Relaxed crystal structures

BaBi2Ta2O9 (I4/mmm), relaxed in HSEsol:
{"group": "I4/mmm", "cell": {"a": 3.903, "c": 24.46}, "sites": [["Ba", "2a", 0, 0, 0], ["Bi", "4e", 0, 0, 0.2015], ["Ta", "4e", 0, 0, 0.411], ["O", "2b", 0, 0, 0.5], ["O", "4d", 0, 0.5, 0.25], ["O", "4e", 0, 0, 0.3352], ["O", "8g", 0, 0.5, 0.0813]]}

PbBi2Nb2O9 (Cmc21), relaxed in r2SCAN:
{"group": "Cmc2_1", "cell": {"a": 24.987, "b": 5.599, "c": 5.64}, "sites": [["Pb", "4a", 0, 0.2457, 0], ["Bi", "8b", 0.2001, 0.2788, 0.062], ["Nb", "8b", 0.0848, 0.2496, 0.4783], ["O", "4a", 0, 0.2095, 0.431], ["O", "8b", 0.071, 0.4879, 0.708], ["O", "8b", 0.0858, 0.0203, 0.1793], ["O", "8b", 0.158, 0.308, 0.4374], ["O", "8b", 0.2502, 0.48, 0.7608]]}
